Relaxed structures from a DFT study of the step O-H* + SiMe2(NMe2)2 → O-SiMe2(NMe2)* + HNMe2 on hydroxylated α-Al2O3(0001), with 15.3 bridging OH per nm²

They can include metastable forms, forms that only their symmetry keeps from distorting, and reference structures, such as a clean host or a free molecule. Many lattices were held, and may come from another functional. Learned potentials proposed many of the starting structures, and made any amorphous part.

A slab (49 Al, 4 C, 32 H, 1 N, 84 O and 1 Si atoms), relaxed in r2SCAN+rVV10 with the first 35 atoms held:
171
Lattice="12.5758 0 0 -6.2879 10.891 0 0 0 21" pbc="T T F"
Al 0.001 0 4.75
Al 8.085 1.556 4.75
Al 3.594 3.112 4.75
Al -0.897 4.668 4.75
Al 7.187 6.224 4.75
Al 2.696 7.78 4.75
Al -1.796 9.335 4.75
O 11.002 0.59 4.887
O 1.299 1.069 4.887
O 3.871 1.453 4.887
O 6.511 2.146 4.887
O 9.383 2.625 4.887
O -0.621 3.009 4.887
O 2.019 3.702 4.887
O 4.892 4.181 4.887
O 7.464 4.565 4.887
O -2.472 5.258 4.887
O 0.401 5.737 4.887
O 2.972 6.121 4.887
O 5.612 6.814 4.887
O -4.091 7.293 4.887
O -1.519 7.677 4.887
O 1.121 8.369 4.887
O 3.994 8.848 4.887
O 6.565 9.233 4.887
O -3.37 9.925 4.887
O -0.498 10.404 4.887
O 2.074 10.789 4.887
Al 5.391 1.038 5.752
Al 0.899 2.594 5.752
Al 8.984 4.149 5.752
Al 4.492 5.705 5.752
Al 0.001 7.261 5.752
Al -4.491 8.817 5.752
Al 3.594 10.373 5.752
Al 2.695 0.519 6.027
Al 10.78 2.075 6.028
Al 6.289 3.631 6.029
Al 1.798 5.188 6.031
Al -2.694 6.742 6.028
Al 5.39 8.298 6.031
Al 0.9 9.854 6.029
O 4.277 0.066 7.026
O 6.79 0.56 7.026
O 9.599 0.932 7.027
O -0.215 1.622 7.026
O 2.298 2.114 7.024
O 5.108 2.488 7.027
O 7.869 3.179 7.029
O 10.38 3.672 7.024
O 0.618 4.046 7.028
O 3.376 4.737 7.034
O 5.889 5.225 7.023
O 8.7 5.6 7.027
O -1.112 6.289 7.03
O 1.4 6.784 7.033
O 4.203 7.152 7.039
O 6.97 7.846 7.027
O -3.093 8.338 7.024
O -0.279 8.711 7.029
O 2.476 9.402 7.032
O 4.991 9.893 7.027
O -4.773 10.268 7.026
Al 0.002 0.001 7.899
Al 8.088 1.556 7.899
Al 3.594 3.109 7.897
Al -0.896 4.665 7.898
Al 7.184 6.221 7.896
Al 2.692 7.783 7.916
Al -1.793 9.334 7.893
Al 5.392 1.038 8.354
Al 0.898 2.596 8.357
Al 8.983 4.151 8.355
Al 4.48 5.706 8.365
Al 0.001 7.26 8.36
Al -4.493 8.818 8.353
Al 3.592 10.372 8.358
O 8.362 0.12 9.211
O 11.188 0.48 9.213
O 1.114 0.966 9.211
O 3.874 1.672 9.207
O 6.699 2.032 9.213
O 9.197 2.521 9.21
O -0.63 3.233 9.192
O 2.214 3.581 9.208
O 4.713 4.073 9.21
O 7.465 4.789 9.21
O -2.285 5.148 9.212
O 0.223 5.644 9.226
O 2.948 6.337 9.248
O 5.802 6.699 9.202
O 8.298 7.188 9.207
O -1.523 7.9 9.204
O 1.304 8.246 9.239
O 3.8 8.741 9.209
O 6.566 9.461 9.204
O -3.185 9.815 9.208
O -0.68 10.299 9.205
Al 2.697 0.517 10.131
Al 10.782 2.08 10.128
Al 6.296 3.629 10.128
Al -2.699 6.74 10.125
Al 5.394 8.305 10.115
Al 0.906 9.851 10.132
Al 1.797 5.156 10.168
Al 12.555 0.028 10.469
Al 8.066 1.575 10.467
Al 3.584 3.119 10.459
Al -0.908 4.689 10.462
Al 7.162 6.247 10.462
Al 2.673 7.777 10.503
Al -1.819 9.357 10.451
O 9.609 1.106 11.312
O 5.127 2.647 11.307
O 0.626 4.202 11.271
O 8.705 5.773 11.313
H -0.596 6.876 11.343
O 4.257 7.322 11.256
O -2.945 8.227 11.343
O -0.279 8.881 11.297
O 5.141 9.785 11.347
O -4.767 10.438 11.31
O 6.947 0.437 11.359
H 4.827 0.599 11.388
O -0.42 1.555 11.368
O 2.459 1.995 11.355
H 0.324 2.184 11.381
O 7.668 3.099 11.372
O -2.04 3.565 11.352
H 8.427 3.708 11.391
O 3.192 4.636 11.364
O 6.047 5.109 11.362
H 3.934 5.264 11.364
O -1.316 6.223 11.367
O 6.769 7.772 11.364
H 7.525 8.384 11.385
O 2.281 9.317 11.385
H 3.046 9.92 11.397
O -2.214 10.872 11.369
O 1.626 6.674 11.558
H 7.36 0.148 12.178
H 9.779 1.371 12.216
H 2.861 1.704 12.177
H 5.297 2.906 12.213
H -1.631 3.278 12.173
H 0.803 4.439 12.216
H 6.476 4.807 12.167
H 8.859 6.053 12.215
H 4.479 7.457 12.175
H -2.561 7.953 12.179
H -0.162 9.187 12.196
H 5.529 9.478 12.171
H -4.602 10.7 12.216
Si 1.647 6.586 13.198
H 4.103 6.182 13.66
H -0.512 7.795 13.694
H 2.958 4.102 13.79
N 1.076 5.022 13.769
H -0.976 5.482 13.765
H 0.916 8.858 13.825
H 3.639 7.89 13.901
C 3.313 6.849 14.014
C 0.532 7.85 14.013
H 1.604 3.028 14.15
H -0.58 3.823 14.234
C 2.003 4.039 14.311
C -0.262 4.872 14.322
H 3.193 6.674 15.089
H 0.554 7.691 15.096
H 2.166 4.168 15.392
H -0.315 5.138 15.389

A slab (49 Al, 4 C, 32 H, 1 N, 84 O and 1 Si atoms), relaxed in rev-vdW-DF2 with the first 35 atoms held:
171
Lattice="12.5758 0 0 -6.2879 10.891 0 0 0 21" pbc="T T F"
Al 0.001 0 4.75
Al 8.085 1.556 4.75
Al 3.594 3.112 4.75
Al -0.897 4.668 4.75
Al 7.187 6.224 4.75
Al 2.696 7.78 4.75
Al -1.796 9.335 4.75
O 11.002 0.59 4.887
O 1.299 1.069 4.887
O 3.871 1.453 4.887
O 6.511 2.146 4.887
O 9.383 2.625 4.887
O -0.621 3.009 4.887
O 2.019 3.702 4.887
O 4.892 4.181 4.887
O 7.464 4.565 4.887
O -2.472 5.258 4.887
O 0.401 5.737 4.887
O 2.972 6.121 4.887
O 5.612 6.814 4.887
O -4.091 7.293 4.887
O -1.519 7.677 4.887
O 1.121 8.369 4.887
O 3.994 8.848 4.887
O 6.565 9.233 4.887
O -3.37 9.925 4.887
O -0.498 10.404 4.887
O 2.074 10.789 4.887
Al 5.391 1.038 5.752
Al 0.899 2.594 5.752
Al 8.984 4.149 5.752
Al 4.492 5.705 5.752
Al 0.001 7.261 5.752
Al -4.491 8.817 5.752
Al 3.594 10.373 5.752
Al 2.695 0.519 6.049
Al 10.78 2.075 6.05
Al 6.289 3.631 6.051
Al 1.797 5.188 6.053
Al -2.694 6.742 6.05
Al 5.39 8.298 6.053
Al 0.9 9.854 6.051
O 4.275 0.066 7.047
O 6.79 0.558 7.047
O 9.601 0.933 7.049
O -0.217 1.623 7.048
O 2.298 2.112 7.045
O 5.109 2.489 7.048
O 10.38 3.67 7.045
O 0.619 4.048 7.049
O 5.889 5.223 7.044
O 8.702 5.602 7.048
O 6.968 7.847 7.048
O -3.092 8.336 7.045
O 4.991 9.891 7.048
O -4.772 10.269 7.047
O 7.867 3.179 7.051
O 3.374 4.738 7.056
O -1.114 6.289 7.052
O 1.4 6.782 7.054
O 4.204 7.154 7.06
O -0.277 8.712 7.05
O 2.473 9.402 7.054
Al 0.002 0.001 7.93
Al 8.089 1.555 7.93
Al 3.594 3.109 7.928
Al -0.896 4.664 7.93
Al 7.184 6.221 7.927
Al 2.692 7.782 7.947
Al -1.793 9.334 7.923
Al 5.392 1.037 8.385
Al 0.898 2.596 8.39
Al 8.983 4.151 8.387
Al 4.479 5.705 8.397
Al 0.001 7.258 8.392
Al -4.493 8.818 8.385
Al 3.592 10.371 8.39
O -0.63 3.232 9.236
O 5.801 6.701 9.246
O -1.525 7.898 9.247
O 6.564 9.459 9.248
O -0.678 10.299 9.249
O 8.361 0.119 9.255
O 11.187 0.481 9.257
O 1.115 0.965 9.255
O 3.873 1.67 9.25
O 6.699 2.033 9.257
O 9.199 2.52 9.254
O 2.213 3.583 9.252
O 4.715 4.073 9.253
O 7.465 4.788 9.253
O -2.285 5.149 9.256
O 0.226 5.643 9.273
O 2.947 6.335 9.294
O 8.3 7.188 9.251
O 1.303 8.246 9.283
O 3.801 8.74 9.253
O -3.186 9.817 9.252
Al 2.697 0.517 10.185
Al 10.783 2.08 10.181
Al 6.297 3.629 10.181
Al 1.798 5.155 10.227
Al -2.698 6.739 10.178
Al 5.394 8.305 10.168
Al 0.906 9.851 10.183
Al 12.554 0.029 10.529
Al 8.065 1.575 10.527
Al 3.585 3.119 10.518
Al -0.908 4.691 10.523
Al 7.161 6.248 10.523
Al -1.82 9.357 10.51
Al 2.672 7.777 10.565
O 0.629 4.188 11.339
O 4.261 7.302 11.32
O 6.934 0.437 11.428
O 9.612 1.091 11.379
O -0.413 1.563 11.438
O 2.448 1.995 11.424
H 0.34 2.202 11.447
O 5.131 2.629 11.372
O 7.674 3.105 11.444
O -2.053 3.566 11.421
O 3.201 4.643 11.434
O 6.036 5.11 11.432
H 3.953 5.279 11.429
O 8.708 5.755 11.378
O -1.31 6.232 11.437
H -0.581 6.894 11.407
O 6.774 7.779 11.436
O -2.958 8.228 11.412
O -0.275 8.862 11.36
O 5.128 9.786 11.418
O -4.764 10.422 11.377
O -2.208 10.878 11.441
H 4.842 0.612 11.46
H 8.444 3.721 11.463
H 7.541 8.399 11.457
O 2.289 9.326 11.454
H 3.065 9.935 11.463
O 1.614 6.678 11.632
H 7.362 0.14 12.248
H 2.864 1.695 12.25
H -1.633 3.269 12.246
H 6.479 4.798 12.239
H 4.483 7.461 12.246
H 5.534 9.471 12.243
H 9.781 1.37 12.29
H 5.302 2.902 12.285
H 0.801 4.432 12.297
H 8.861 6.049 12.288
H -2.56 7.946 12.252
H -0.16 9.181 12.267
H -4.6 10.699 12.29
Si 1.648 6.589 13.287
H 4.119 6.173 13.755
H -0.521 7.808 13.807
H 2.959 4.082 13.863
N 1.068 5.009 13.856
H -0.989 5.492 13.881
H 0.922 8.878 13.917
H 3.655 7.898 13.987
C 3.325 6.851 14.107
C 0.535 7.863 14.114
H 1.599 3.014 14.29
H -0.597 3.822 14.368
C 2.007 4.037 14.41
C -0.265 4.877 14.437
H 3.202 6.683 15.192
H 0.57 7.709 15.207
H 2.197 4.199 15.493
H -0.297 5.159 15.511

A slab (49 Al, 4 C, 32 H, 1 N, 84 O and 1 Si atoms), relaxed in PBEsol with the first 35 atoms held:
171
Lattice="12.5758 0 0 -6.2879 10.891 0 0 0 21" pbc="T T F"
Al 0.001 0 4.75
Al 8.085 1.556 4.75
Al 3.594 3.112 4.75
Al -0.897 4.668 4.75
Al 7.187 6.224 4.75
Al 2.696 7.78 4.75
Al -1.796 9.335 4.75
O 11.002 0.59 4.887
O 1.299 1.069 4.887
O 3.871 1.453 4.887
O 6.511 2.146 4.887
O 9.383 2.625 4.887
O -0.621 3.009 4.887
O 2.019 3.702 4.887
O 4.892 4.181 4.887
O 7.464 4.565 4.887
O -2.472 5.258 4.887
O 0.401 5.737 4.887
O 2.972 6.121 4.887
O 5.612 6.814 4.887
O -4.091 7.293 4.887
O -1.519 7.677 4.887
O 1.121 8.369 4.887
O 3.994 8.848 4.887
O 6.565 9.233 4.887
O -3.37 9.925 4.887
O -0.498 10.404 4.887
O 2.074 10.789 4.887
Al 5.391 1.038 5.752
Al 0.899 2.594 5.752
Al 8.984 4.149 5.752
Al 4.492 5.705 5.752
Al 0.001 7.261 5.752
Al -4.491 8.817 5.752
Al 3.594 10.373 5.752
Al 2.695 0.519 6.041
Al 10.78 2.075 6.042
Al 6.289 3.631 6.042
Al 1.797 5.188 6.045
Al -2.694 6.742 6.042
Al 5.39 8.298 6.044
Al 0.9 9.854 6.042
O 4.275 0.067 7.037
O 6.789 0.557 7.037
O 9.602 0.932 7.039
O -0.216 1.624 7.038
O 2.297 2.112 7.036
O 5.11 2.488 7.038
O 7.867 3.18 7.04
O 10.379 3.67 7.036
O 0.62 4.047 7.04
O 3.374 4.739 7.046
O 5.887 5.223 7.035
O 8.703 5.601 7.038
O -1.113 6.29 7.043
O 1.399 6.782 7.044
O 6.968 7.848 7.038
O -3.094 8.336 7.036
O -0.276 8.71 7.04
O 2.475 9.402 7.044
O 4.99 9.892 7.039
O -4.771 10.268 7.037
O 4.204 7.153 7.05
Al 0.003 0.001 7.914
Al 8.089 1.555 7.914
Al 3.594 3.109 7.913
Al -0.895 4.664 7.917
Al 7.184 6.221 7.911
Al 2.692 7.782 7.931
Al -1.793 9.333 7.909
Al 5.392 1.036 8.369
Al 0.898 2.597 8.375
Al 8.983 4.151 8.371
Al 4.478 5.706 8.382
Al 0.001 7.257 8.377
Al -4.494 8.818 8.369
Al 3.592 10.371 8.374
O 8.363 0.12 9.233
O 11.187 0.48 9.236
O 1.114 0.966 9.234
O 3.874 1.672 9.228
O 6.7 2.031 9.236
O 9.196 2.52 9.233
O -0.63 3.234 9.216
O 2.214 3.582 9.236
O 4.713 4.073 9.232
O 7.465 4.79 9.231
O -2.284 5.147 9.237
O 5.801 6.7 9.227
O 8.297 7.188 9.229
O -1.525 7.899 9.226
O 3.801 8.74 9.233
O 6.566 9.462 9.226
O -3.186 9.815 9.232
O -0.681 10.297 9.229
O 0.224 5.643 9.256
O 2.946 6.336 9.272
O 1.306 8.246 9.26
Al -2.701 6.739 10.149
Al 5.396 8.306 10.143
Al 2.697 0.517 10.156
Al 10.781 2.08 10.153
Al 6.297 3.629 10.151
Al 1.797 5.154 10.209
Al 0.905 9.85 10.155
Al 12.553 0.031 10.502
Al 8.063 1.574 10.5
Al 3.585 3.118 10.492
Al -0.908 4.691 10.501
Al 7.159 6.248 10.496
Al 2.675 7.779 10.533
Al -1.822 9.357 10.485
O 9.611 1.089 11.348
O 5.133 2.628 11.34
O 0.626 4.193 11.323
O 8.706 5.757 11.348
O 4.261 7.303 11.291
O -0.275 8.858 11.328
O -4.765 10.422 11.346
O 6.941 0.429 11.4
H 4.848 0.614 11.415
O -0.414 1.568 11.405
O 2.46 1.987 11.401
H 0.337 2.214 11.402
O 7.674 3.108 11.412
O -2.049 3.56 11.396
H 8.449 3.722 11.418
O 3.201 4.641 11.409
O 6.047 5.101 11.408
H 3.95 5.284 11.393
O -1.316 6.236 11.409
H -0.588 6.903 11.365
O 6.775 7.782 11.405
O -2.955 8.223 11.386
H 7.545 8.402 11.415
O 2.288 9.326 11.423
O 5.137 9.781 11.392
H 3.066 9.938 11.425
O -2.207 10.881 11.408
O 1.619 6.676 11.593
H 7.404 0.101 12.19
H 9.778 1.401 12.249
H 2.926 1.653 12.187
H 5.304 2.933 12.243
H -1.587 3.236 12.189
H 6.541 4.755 12.173
H 8.856 6.084 12.247
H 4.464 7.465 12.223
H -2.513 7.908 12.193
H -0.142 9.16 12.24
H 5.582 9.434 12.184
H -4.601 10.732 12.249
H 0.803 4.453 12.285
Si 1.661 6.593 13.242
H 4.124 6.164 13.683
H -0.501 7.808 13.748
H 2.952 4.088 13.818
N 1.073 5.02 13.814
H -0.978 5.504 13.822
H 0.945 8.883 13.843
H 3.667 7.891 13.94
C 3.337 6.842 14.051
C 0.555 7.872 14.057
H 1.595 3.047 14.322
H -0.582 3.859 14.391
C 2.011 4.072 14.39
C -0.25 4.917 14.406
H 3.223 6.661 15.135
H 0.588 7.733 15.152
H 2.227 4.277 15.461
H -0.28 5.252 15.466
